Relaxed structures from a DFT study of these cases:
- pseudomorphic Zr on Nb(100)
- Zr (P63/mmc)

They can include metastable forms and reference structures, such as a clean host or a free molecule. Learned potentials proposed many of the starting structures, and made any amorphous part.

Whole layers (Nb10Zr), relaxed in r2SCAN+rVV10 with the first 2 atoms held:
11
Lattice="3.2937 0 0 0 3.2937 0 0 0 36.8" pbc="T T F"
Nb 0 0 2
Nb 1.647 1.647 3.647
Nb 0 0 5.246
Nb 1.647 1.647 6.952
Nb 3.293 3.293 8.577
Nb 1.646 1.646 10.228
Nb 3.293 3.293 11.88
Nb 1.647 1.647 13.522
Nb 0 0 15.204
Nb 1.647 1.647 16.802
Zr 0 0 18.526

Whole layers (Nb10Zr), relaxed in PBEsol with the first 2 atoms held:
11
Lattice="3.2714 0 0 0 3.2714 0 0 0 36.5509" pbc="T T F"
Nb 0 0 1.986
Nb 1.636 1.636 3.622
Nb 0 0 5.209
Nb 1.636 1.636 6.901
Nb 0 0 8.511
Nb 1.636 1.636 10.153
Nb 0 0 11.791
Nb 1.636 1.636 13.419
Nb 0 0 15.093
Nb 1.636 1.636 16.677
Zr 0 0 18.375

Whole layers (Nb10Zr), relaxed in rev-vdW-DF2 with the first 2 atoms held:
11
Lattice="3.2925 0 0 0 3.2925 0 0 0 36.7867" pbc="T T F"
Nb 0 0 1.999
Nb 1.646 1.646 3.646
Nb 0 0 5.246
Nb 1.647 1.647 6.947
Nb 0 0 8.568
Nb 1.647 1.647 10.221
Nb 0 0 11.869
Nb 1.647 1.647 13.507
Nb 0.001 0.001 15.192
Nb 1.647 1.647 16.787
Zr 0.001 0.001 18.5

Whole layers (Nb10Zr), relaxed in RPBE with the first 2 atoms held:
11
Lattice="3.3291 0 0 0 3.3291 0 0 0 37.1956" pbc="T T F"
Nb 0 0 2.022
Nb 1.665 1.665 3.686
Nb 0 0 5.301
Nb 1.665 1.665 7.021
Nb 0 0 8.661
Nb 1.665 1.665 10.329
Nb 0 0 11.997
Nb 1.665 1.665 13.654
Nb 0 0 15.354
Nb 1.665 1.665 16.969
Zr 0 0 18.697

Whole layers (Nb10Zr2, net moment 0.7 μB), relaxed in r2SCAN+rVV10 with the first 2 atoms held:
12
Lattice="3.2937 0 0 0 3.2937 0 0 0 36.8" pbc="T T F"
Nb 0 0 2
Nb 1.647 1.647 3.647
Nb 0 0 5.247
Nb 1.647 1.647 6.948
Nb 0 0 8.572
Nb 1.646 1.646 10.228
Nb 3.291 3.291 11.869
Nb 1.641 1.641 13.521
Nb 3.285 3.285 15.187
Nb 1.635 1.635 16.747
Zr 3.28 3.28 18.646
Zr 1.633 1.633 20.656

Whole layers (Nb10Zr2, net moment 0.1 μB), relaxed in PBEsol with the first 2 atoms held:
12
Lattice="3.2714 0 0 0 3.2714 0 0 0 36.5509" pbc="T T F"
Nb 0 0 1.986
Nb 1.636 1.636 3.622
Nb 0 0 5.211
Nb 1.636 1.636 6.901
Nb 0 0 8.511
Nb 1.636 1.636 10.158
Nb 0 0 11.79
Nb 1.635 1.635 13.424
Nb 3.27 3.27 15.082
Nb 1.633 1.633 16.646
Zr 3.268 3.268 18.492
Zr 1.633 1.633 20.427

Whole layers (Nb10Zr2), relaxed in rev-vdW-DF2 with the first 2 atoms held:
12
Lattice="3.2925 0 0 0 3.2925 0 0 0 36.7867" pbc="T T F"
Nb 0 0 1.999
Nb 1.646 1.646 3.646
Nb 0 0 5.248
Nb 1.647 1.647 6.947
Nb 0.001 0.001 8.568
Nb 1.647 1.647 10.226
Nb 3.292 3.292 11.867
Nb 1.643 1.643 13.513
Nb 3.287 3.287 15.182
Nb 1.638 1.638 16.754
Zr 3.283 3.283 18.619
Zr 1.637 1.637 20.574

Whole layers (Nb10Zr2, net moment 0.4 μB), relaxed in RPBE with the first 2 atoms held:
12
Lattice="3.3291 0 0 0 3.3291 0 0 0 37.1956" pbc="T T F"
Nb 0 0 2.022
Nb 1.665 1.665 3.686
Nb 0.001 0.001 5.303
Nb 1.666 1.666 7.019
Nb 0.002 0.002 8.661
Nb 1.666 1.666 10.335
Nb 0.001 0.001 11.993
Nb 1.664 1.664 13.661
Nb 3.327 3.327 15.346
Nb 1.66 1.66 16.924
Zr 3.325 3.325 18.84
Zr 1.66 1.66 20.84

Whole layers (Nb10Zr3, net moment 0.6 μB), relaxed in r2SCAN+rVV10 with the first 2 atoms held:
13
Lattice="3.2937 0 0 0 3.2937 0 0 0 36.8" pbc="T T F"
Nb 0 0 2
Nb 1.647 1.647 3.647
Nb 0 0 5.248
Nb 1.646 1.646 6.948
Nb 3.293 3.293 8.571
Nb 1.646 1.646 10.227
Nb 3.292 3.292 11.869
Nb 1.643 1.643 13.516
Nb 3.288 3.288 15.189
Nb 1.639 1.639 16.746
Zr 3.285 3.285 18.611
Zr 1.639 1.639 20.795
Zr 3.285 3.285 22.814

Whole layers (Nb10Zr3, net moment 0.3 μB), relaxed in PBEsol with the first 2 atoms held:
13
Lattice="3.2714 0 0 0 3.2714 0 0 0 36.5509" pbc="T T F"
Nb 0 0 1.986
Nb 1.636 1.636 3.622
Nb 0 0 5.212
Nb 1.636 1.636 6.9
Nb 3.271 3.271 8.509
Nb 1.635 1.635 10.156
Nb 3.27 3.27 11.788
Nb 1.633 1.633 13.419
Nb 3.268 3.268 15.084
Nb 1.632 1.632 16.64
Zr 3.268 3.268 18.467
Zr 1.632 1.632 20.59
Zr 3.268 3.268 22.547

Whole layers (Nb10Zr3, net moment 0.2 μB), relaxed in rev-vdW-DF2 with the first 2 atoms held:
13
Lattice="3.2925 0 0 0 3.2925 0 0 0 36.7867" pbc="T T F"
Nb 0 0 1.999
Nb 1.646 1.646 3.646
Nb 0 0 5.249
Nb 1.647 1.647 6.946
Nb 0 0 8.565
Nb 1.646 1.646 10.223
Nb 3.292 3.292 11.866
Nb 1.644 1.644 13.506
Nb 3.29 3.29 15.183
Nb 1.643 1.643 16.748
Zr 3.289 3.289 18.588
Zr 1.642 1.642 20.732
Zr 3.289 3.289 22.702

Whole layers (Nb10Zr3, net moment 0.4 μB), relaxed in RPBE with the first 2 atoms held:
13
Lattice="3.3291 0 0 0 3.3291 0 0 0 37.1956" pbc="T T F"
Nb 0 0 2.022
Nb 1.665 1.665 3.686
Nb 0 0 5.303
Nb 1.664 1.664 7.019
Nb 3.328 3.328 8.658
Nb 1.664 1.664 10.332
Nb 3.328 3.328 11.992
Nb 1.663 1.663 13.654
Nb 3.326 3.326 15.347
Nb 1.661 1.661 16.923
Zr 3.326 3.326 18.804
Zr 1.661 1.661 21.019
Zr 3.326 3.326 23.031

Whole layers (Nb10Zr), relaxed in r2SCAN+rVV10 with the first 2 atoms held:
11
Lattice="3.2937 0 0 0 3.2937 0 0 0 36.8" pbc="T T F"
Nb 0 0 2
Nb 1.647 1.647 3.647
Nb 3.293 3.293 5.243
Nb 1.646 1.646 6.949
Nb 3.292 3.292 8.581
Nb 1.645 1.645 10.215
Nb 3.29 3.29 11.888
Nb 1.641 1.641 13.529
Nb 3.285 3.285 15.144
Zr 1.638 1.638 16.974
Nb 3.284 3.284 18.728

Whole layers (Nb10Zr), relaxed in PBEsol with the first 2 atoms held:
11
Lattice="3.2714 0 0 0 3.2714 0 0 0 36.5509" pbc="T T F"
Nb 0 0 1.986
Nb 1.636 1.636 3.622
Nb 3.269 3.269 5.207
Nb 1.632 1.632 6.902
Nb 3.268 3.268 8.519
Nb 1.633 1.633 10.149
Nb 3.27 3.27 11.806
Nb 1.636 1.636 13.432
Nb 0.003 0.003 15.056
Zr 1.639 1.639 16.838
Nb 0.003 0.003 18.523

Whole layers (Nb10Zr), relaxed in rev-vdW-DF2 with the first 2 atoms held:
11
Lattice="3.2925 0 0 0 3.2925 0 0 0 36.7867" pbc="T T F"
Nb 0 0 1.999
Nb 1.646 1.646 3.646
Nb 0 0 5.244
Nb 1.646 1.646 6.947
Nb 0 0 8.575
Nb 1.646 1.646 10.215
Nb 3.291 3.291 11.883
Nb 1.643 1.643 13.521
Nb 3.288 3.288 15.151
Zr 1.641 1.641 16.956
Nb 3.287 3.287 18.668

Whole layers (Nb10Zr), relaxed in RPBE with the first 2 atoms held:
11
Lattice="3.3291 0 0 0 3.3291 0 0 0 37.1956" pbc="T T F"
Nb 0 0 2.022
Nb 1.665 1.665 3.686
Nb 0.001 0.001 5.299
Nb 1.667 1.667 7.021
Nb 0.004 0.004 8.668
Nb 1.67 1.67 10.322
Nb 0.006 0.006 12.01
Nb 1.671 1.671 13.666
Nb 0.007 0.007 15.303
Zr 1.671 1.671 17.15
Nb 0.007 0.007 18.892
